Relaxed surfaces of Ca6Au2Sb3PbCs2 (P4mm)

Miller indices refer to the conventional cell with roughly a = 5.3 Å, c = 16.5 Å. A slab's termination, or an adsorbate's site, needn't be the most stable one. Unless it was free, the lattice is the bulk crystal's, which may come from another functional.

A (001) slab (2 Au, 6 Ca, 2 Cs, 1 Pb and 3 Sb atoms), relaxed in r2SCAN+rVV10 with the first 6 atoms held:
14
Lattice="5.1941 0 0 0 5.1941 0 0 0 30.9883" pbc="T T F"
Sb 2.597 2.597 13.668
Pb 0 0 13.86
Ca 2.597 0 15.852
Ca 0 2.597 15.852
Au 0 0 17.597
Au 2.597 2.597 17.585
Cs 2.597 2.597 8.202
Sb 0 0 9.803
Ca 2.597 0 11.689
Ca 0 2.597 11.689
Ca 2.597 0 19.363
Ca 0 2.597 19.363
Sb 2.597 2.597 21.217
Cs 0 0 22.81

A (101) slab (6 Au, 18 Ca, 6 Cs, 3 Pb and 9 Sb atoms), relaxed in r2SCAN+rVV10 with the first 17 atoms held:
42
Lattice="5.1941 0 0 0 17.7586 0 0 0 31.0444" pbc="T T F"
Au 0 8.299 12.405
Ca 2.597 9.986 12.92
Ca 0 1.88 13.157
Sb 2.597 3.783 13.739
Cs 0 13.274 13.926
Ca 0 5.871 14.378
Au 2.597 7.528 14.885
Sb 0 17.087 15.093
Ca 0 9.226 15.404
Ca 2.597 1.12 15.64
Sb 2.597 10.991 15.944
Pb 0 3.207 16.279
Ca 2.597 5.112 16.861
Cs 2.597 14.784 17.104
Au 0 6.78 17.372
Ca 2.597 8.466 17.887
Ca 0 0.36 18.124
Ca 0 3.409 8.421
Sb 2.597 5.153 8.756
Cs 0 14.786 9.012
Ca 0 7.125 9.357
Sb 0 0.767 10.152
Au 2.597 8.877 10.211
Ca 0 10.748 10.422
Ca 2.597 2.482 10.648
Sb 2.597 12.474 10.889
Pb 0 4.637 11.447
Ca 2.597 6.557 11.929
Cs 2.597 16.273 12.189
Sb 2.597 2.261 18.716
Cs 0 11.835 18.818
Ca 0 4.357 19.306
Au 2.597 6.045 19.834
Sb 0 15.632 20.073
Ca 0 7.885 20.334
Sb 2.597 9.603 20.841
Ca 2.597 17.379 20.813
Pb 0 1.779 21.399
Ca 2.597 3.619 21.737
Au 0 5.459 22.025
Cs 2.597 13.328 21.958
Ca 2.597 7.114 22.649

A (302) slab (12 Au, 36 Ca, 12 Cs, 6 Pb and 18 Sb atoms), relaxed in r2SCAN+rVV10 with the first 31 atoms held:
84
Lattice="5.1941 0 0 0 51.2103 0 0 0 26.6327" pbc="T T F"
Au 0 9.688 11.374
Ca 2.597 11.442 11.553
Ca 0 37.852 11.635
Sb 2.597 39.832 11.837
Cs 0 14.863 11.902
Ca 0 42.004 12.058
Au 2.597 43.728 12.234
Sb 0 18.83 12.306
Ca 0 45.494 12.414
Ca 2.597 20.694 12.496
Sb 2.597 47.331 12.601
Pb 0 22.865 12.717
Ca 2.597 24.846 12.919
Cs 2.597 0.066 13.004
Au 0 26.582 13.096
Ca 2.597 28.337 13.275
Ca 0 3.536 13.357
Sb 2.597 5.516 13.559
Cs 0 31.757 13.624
Ca 0 7.688 13.781
Au 2.597 9.413 13.956
Sb 0 35.725 14.029
Ca 0 11.179 14.137
Ca 2.597 37.588 14.219
Sb 2.597 13.015 14.324
Pb 0 39.759 14.44
Ca 2.597 41.741 14.642
Cs 2.597 16.961 14.726
Au 0 43.477 14.819
Ca 2.597 45.231 14.998
Ca 0 20.43 15.08
Sb 2.597 5.934 8.315
Ca 0 4.175 8.372
Ca 0 7.987 8.593
Cs 0 32.45 8.554
Ca 2.597 38.072 8.692
Ca 0 11.893 8.895
Sb 0 36.397 8.979
Pb 0 40.205 9.017
Au 2.597 9.896 9.099
Sb 2.597 13.527 9.306
Ca 2.597 42.038 9.493
Cs 2.597 17.285 9.597
Sb 2.597 22.825 9.915
Au 0 43.932 9.865
Ca 2.597 45.601 9.943
Ca 0 21.147 10.065
Ca 0 24.909 10.225
Cs 0 49.327 10.205
Sb 0 1.913 10.588
Ca 2.597 3.702 10.744
Ca 0 28.66 10.673
Au 2.597 26.779 10.761
Sb 2.597 30.448 10.824
Pb 0 5.925 11.15
Ca 2.597 7.877 11.198
Cs 2.597 34.479 11.276
Sb 2.597 22.381 15.197
Cs 0 48.724 15.293
Ca 0 24.487 15.491
Au 2.597 26.247 15.643
Sb 0 1.539 15.795
Ca 0 28.128 15.819
Sb 2.597 29.913 16.034
Ca 2.597 3.351 16.171
Ca 2.597 7.276 16.309
Au 0 9.139 16.321
Cs 2.597 33.728 16.324
Pb 0 5.473 16.423
Ca 2.597 10.823 16.581
Ca 0 37.575 16.698
Cs 0 14.601 17.061
Au 2.597 43.265 17.135
Sb 2.597 39.178 17.175
Ca 0 41.328 17.276
Sb 0 18.434 17.357
Sb 2.597 46.889 17.579
Ca 0 45.215 17.693
Ca 2.597 20.031 17.984
Ca 2.597 24.091 17.975
Au 0 26.048 17.968
Pb 0 22.204 18.099
Cs 2.597 50.725 18.124
Ca 2.597 27.753 18.248

A (102) slab (6 Au, 18 Ca, 6 Cs, 3 Pb and 9 Sb atoms), relaxed in r2SCAN+rVV10 with the first 21 atoms held:
42
Lattice="5.1941 0 0 0 19.9074 0 0 0 31.466" pbc="T T F"
Ca 2.597 4.56 12.584
Ca 0 19.551 12.621
Sb 2.597 10.483 13.162
Au 0 6.048 13.494
Sb 2.597 1.342 13.66
Sb 0 16.598 13.859
Ca 2.597 7.553 14.414
Ca 0 3.205 14.799
Ca 2.597 18.196 14.836
Cs 2.597 13.866 15.232
Au 2.597 4.683 15.703
Pb 0 0.15 15.975
Cs 0 10.486 16.209
Ca 0 6.197 16.63
Ca 2.597 1.849 17.014
Ca 0 16.841 17.052
Sb 2.597 7.772 17.593
Au 0 3.338 17.925
Sb 2.597 18.539 18.091
Sb 0 13.888 18.29
Ca 2.597 4.842 18.845
Ca 0 2.413 8.381
Sb 2.597 4.026 9.151
Sb 0 19.388 9.479
Ca 0 5.735 10.238
Ca 2.597 1.003 10.364
Cs 2.597 16.773 10.531
Au 2.597 7.22 11.494
Pb 0 2.805 11.656
Cs 0 13.027 11.98
Ca 0 8.903 12.241
Ca 0 0.494 19.189
Cs 2.597 11.36 19.428
Ca 2.597 15.463 19.456
Au 2.597 2.022 20.136
Pb 0 17.389 20.563
Cs 0 7.707 20.862
Ca 0 3.585 21.066
Ca 2.597 19.079 21.344
Sb 2.597 5.095 21.952
Au 0 0.818 22.109
Ca 2.597 2.289 23.148

A (102) slab (10 Au, 30 Ca, 10 Cs, 5 Pb and 15 Sb atoms), relaxed in r2SCAN+rVV10 with the first 21 atoms held:
70
Lattice="5.1941 0 0 0 19.9074 0 0 0 40.3277" pbc="T T F"
Ca 2.597 1.849 17.014
Ca 0 16.841 17.052
Sb 2.597 7.772 17.593
Au 0 3.338 17.925
Sb 2.597 18.539 18.091
Sb 0 13.888 18.29
Ca 2.597 4.842 18.845
Ca 0 0.494 19.23
Ca 2.597 15.486 19.267
Cs 2.597 11.155 19.663
Au 2.597 1.973 20.134
Pb 0 17.347 20.406
Cs 0 7.775 20.639
Ca 0 3.487 21.061
Ca 2.597 19.046 21.445
Ca 0 14.13 21.483
Sb 2.597 5.062 22.024
Au 0 0.627 22.356
Sb 2.597 15.829 22.521
Sb 0 11.177 22.721
Ca 2.597 2.132 23.276
Ca 0 2.436 8.369
Sb 2.597 4.051 9.085
Sb 0 19.416 9.487
Ca 0 5.704 10.225
Ca 2.597 1.046 10.362
Cs 2.597 16.79 10.481
Au 2.597 7.174 11.509
Pb 0 2.798 11.687
Cs 0 13.043 11.898
Ca 0 8.923 12.202
Ca 2.597 4.508 12.604
Ca 0 19.524 12.632
Sb 2.597 10.518 13.087
Au 0 6.093 13.417
Sb 2.597 1.374 13.649
Sb 0 16.555 13.811
Ca 2.597 7.605 14.419
Ca 2.597 18.188 14.815
Ca 0 3.244 14.858
Cs 2.597 13.876 15.286
Au 2.597 4.723 15.727
Pb 0 0.17 15.954
Cs 0 10.49 16.205
Ca 0 6.236 16.608
Ca 2.597 12.744 23.677
Ca 0 17.698 23.666
Cs 2.597 8.483 24.168
Au 2.597 19.181 24.542
Pb 0 14.611 24.805
Cs 0 5.103 25.008
Ca 0 0.818 25.509
Ca 2.597 16.323 25.851
Ca 0 11.364 25.976
Sb 2.597 2.418 26.487
Au 0 17.809 26.764
Sb 2.597 13.089 26.883
Sb 0 8.508 27.247
Ca 2.597 19.355 27.645
Ca 0 14.93 28.016
Cs 2.597 5.961 28.326
Ca 2.597 10.086 28.431
Au 2.597 16.512 28.939
Pb 0 11.95 29.579
Cs 0 2.276 29.752
Ca 0 18.042 29.879
Ca 2.597 13.648 30.148
Sb 2.597 19.554 30.763
Au 0 15.259 30.935
Ca 2.597 16.753 31.965

A (203) slab (10 Au, 30 Ca, 10 Cs, 5 Pb and 15 Sb atoms), relaxed in r2SCAN+rVV10 with the first 32 atoms held:
70
Lattice="5.1941 0 0 0 37.3681 0 0 0 30.5764" pbc="T T F"
Sb 0 0.084 12.911
Sb 2.597 31.297 12.944
Ca 0 6.663 13.072
Ca 2.597 25.347 13.072
Cs 0 14.06 13.608
Ca 2.597 1.787 13.692
Ca 0 20.471 13.692
Au 2.597 8.239 13.795
Au 0 26.933 13.8
Ca 0 9.852 14.535
Sb 2.597 22.28 14.522
Ca 2.597 28.536 14.535
Pb 0 3.77 14.602
Cs 2.597 34.902 14.598
Sb 2.597 11.53 15.305
Sb 0 17.685 15.271
Ca 2.597 5.58 15.433
Ca 0 24.264 15.433
Cs 0 31.661 15.969
Ca 0 0.704 16.053
Ca 2.597 19.388 16.053
Au 0 7.166 16.16
Au 2.597 25.84 16.155
Sb 2.597 2.513 16.883
Ca 2.597 8.769 16.896
Ca 0 27.453 16.896
Cs 2.597 15.135 16.959
Pb 0 21.371 16.962
Sb 0 35.286 17.632
Sb 2.597 29.131 17.665
Ca 0 4.497 17.793
Ca 2.597 23.181 17.793
Sb 0 3.054 8.408
Ca 2.597 4.534 8.638
Ca 0 22.819 9.097
Pb 0 6.18 9.398
Cs 2.597 0.356 9.608
Sb 2.597 24.506 9.586
Sb 0 20.048 10.584
Ca 0 26.224 10.575
Ca 2.597 7.561 10.723
Ca 2.597 21.695 11.271
Ca 0 3.06 11.441
Cs 0 33.7 11.458
Au 0 9.234 11.669
Cs 2.597 17.53 11.684
Au 2.597 27.858 11.684
Sb 2.597 4.706 12.233
Ca 2.597 10.789 12.199
Ca 0 29.627 12.23
Pb 0 23.533 12.365
Ca 0 18.54 18.376
Au 2.597 6.099 18.534
Ca 2.597 36.997 18.623
Au 0 24.638 18.683
Cs 0 11.825 18.76
Cs 2.597 32.883 19.083
Ca 0 7.753 19.25
Ca 2.597 26.403 19.23
Sb 2.597 19.814 19.383
Pb 0 1.637 19.544
Sb 2.597 9.374 19.958
Ca 2.597 3.395 20.072
Ca 0 21.79 20.119
Au 0 5.14 20.647
Au 2.597 23.865 20.632
Cs 0 29.262 21.089
Ca 2.597 6.716 21.483
Ca 0 25.201 21.829
Sb 2.597 26.695 22.271

A (203) slab (16 Au, 48 Ca, 16 Cs, 8 Pb and 24 Sb atoms), relaxed in r2SCAN+rVV10 with the first 28 atoms held:
112
Lattice="5.1941 0 0 0 37.3681 0 0 0 37.6579" pbc="T T F"
Sb 2.597 2.513 16.883
Ca 2.597 8.769 16.896
Ca 0 27.453 16.896
Cs 2.597 15.135 16.959
Pb 0 21.371 16.962
Sb 0 35.286 17.632
Sb 2.597 29.131 17.665
Ca 0 4.497 17.793
Ca 2.597 23.181 17.793
Cs 0 11.894 18.329
Ca 0 18.305 18.413
Ca 2.597 36.989 18.413
Au 2.597 6.073 18.516
Au 0 24.767 18.521
Sb 2.597 20.114 19.243
Pb 0 1.604 19.323
Ca 0 7.686 19.256
Ca 2.597 26.37 19.256
Cs 2.597 32.736 19.319
Sb 2.597 9.364 20.026
Sb 0 15.519 19.992
Ca 2.597 3.414 20.154
Ca 0 22.098 20.154
Cs 0 29.495 20.69
Ca 2.597 17.222 20.774
Ca 0 35.906 20.774
Au 0 5 20.881
Au 2.597 23.674 20.876
Sb 0 3.024 8.388
Ca 2.597 4.521 8.545
Ca 0 22.755 9.121
Pb 0 6.151 9.353
Cs 2.597 0.347 9.542
Sb 2.597 24.446 9.654
Sb 0 19.995 10.597
Ca 0 26.198 10.604
Ca 2.597 7.453 10.722
Ca 2.597 21.621 11.29
Ca 0 3.041 11.425
Cs 0 33.689 11.354
Au 0 9.092 11.672
Au 2.597 27.808 11.712
Cs 2.597 17.472 11.785
Ca 2.597 10.688 12.167
Ca 0 29.624 12.188
Sb 2.597 4.617 12.258
Pb 0 23.488 12.397
Sb 0 0.056 12.801
Sb 2.597 31.314 12.867
Ca 0 6.484 13.053
Ca 2.597 25.28 13.1
Ca 2.597 1.718 13.653
Ca 0 20.447 13.707
Au 0 26.955 13.733
Au 2.597 8.127 13.765
Cs 0 14.018 13.766
Ca 0 9.762 14.522
Sb 2.597 22.3 14.532
Ca 2.597 28.572 14.545
Cs 2.597 34.903 14.616
Pb 0 3.68 14.703
Sb 2.597 11.554 15.196
Sb 0 17.645 15.233
Ca 2.597 5.565 15.478
Ca 0 24.286 15.488
Ca 0 0.674 16.031
Ca 2.597 19.372 16.032
Cs 0 31.645 15.954
Au 0 7.164 16.164
Au 2.597 25.856 16.18
Sb 2.597 0.367 21.617
Ca 2.597 6.625 21.617
Pb 0 19.18 21.64
Ca 0 25.313 21.635
Cs 2.597 13.033 21.774
Sb 2.597 27.018 22.425
Ca 0 2.427 22.518
Ca 2.597 20.984 22.498
Sb 0 33.055 22.451
Cs 0 9.799 22.996
Au 2.597 3.962 23.21
Ca 0 16.094 23.202
Au 0 22.571 23.211
Ca 2.597 34.865 23.215
Sb 2.597 17.89 23.923
Ca 2.597 24.201 23.924
Cs 2.597 30.652 23.87
Pb 0 36.926 23.872
Ca 0 5.619 23.994
Sb 2.597 7.324 24.745
Ca 2.597 1.234 24.835
Sb 0 13.426 24.828
Ca 0 19.841 24.805
Ca 0 34.096 25.474
Au 2.597 21.522 25.555
Au 0 2.803 25.678
Cs 0 27.249 25.74
Ca 2.597 15.12 25.812
Cs 2.597 11.006 26.24
Ca 2.597 4.532 26.265
Ca 0 23.155 26.287
Sb 2.597 35.383 26.455
Pb 0 17.078 26.752
Sb 2.597 24.762 26.996
Ca 2.597 18.828 27.082
Ca 0 37.34 27.129
Au 2.597 1.998 27.649
Au 0 20.52 27.667
Cs 0 7.419 28.182
Ca 2.597 22.124 28.521
Ca 0 3.346 28.857
Sb 2.597 4.852 29.304

A (103) slab (6 Au, 18 Ca, 6 Cs, 3 Pb and 9 Sb atoms), relaxed in r2SCAN+rVV10 with the first 24 atoms held:
42
Lattice="5.1941 0 0 0 23.0478 0 0 0 31.1417" pbc="T T F"
Sb 0 17.848 12.664
Ca 2.597 2.768 12.926
Ca 0 7.109 13.384
Sb 2.597 22.451 13.363
Cs 2.597 14.903 13.486
Cs 0 11.398 13.795
Ca 2.597 19.229 13.931
Au 0 4.054 14.105
Sb 2.597 8.469 14.632
Ca 0 1.012 14.839
Ca 2.597 5.353 15.297
Pb 0 20.836 15.406
Ca 0 17.473 15.844
Au 2.597 2.289 16.011
Sb 0 14.337 16.491
Ca 2.597 22.304 16.753
Ca 0 3.597 17.211
Sb 2.597 18.939 17.19
Cs 2.597 11.391 17.314
Cs 0 7.886 17.622
Ca 2.597 15.717 17.758
Au 0 0.542 17.932
Sb 2.597 4.957 18.459
Ca 0 20.548 18.666
Ca 0 1.413 8.394
Sb 0 21.377 8.915
Sb 2.597 2.848 9.48
Cs 2.597 18.47 9.487
Ca 2.597 22.677 10.06
Ca 0 4.348 10.849
Pb 0 1.184 11.674
Ca 0 20.934 12.026
Au 2.597 5.584 12.349
Ca 2.597 1.872 19.099
Pb 0 17.324 19.348
Au 2.597 21.89 19.858
Ca 2.597 18.84 20.498
Ca 0 0.219 21.056
Cs 0 4.406 21.601
Au 0 20.343 21.582
Sb 2.597 1.513 22.197
Ca 2.597 21.584 22.854
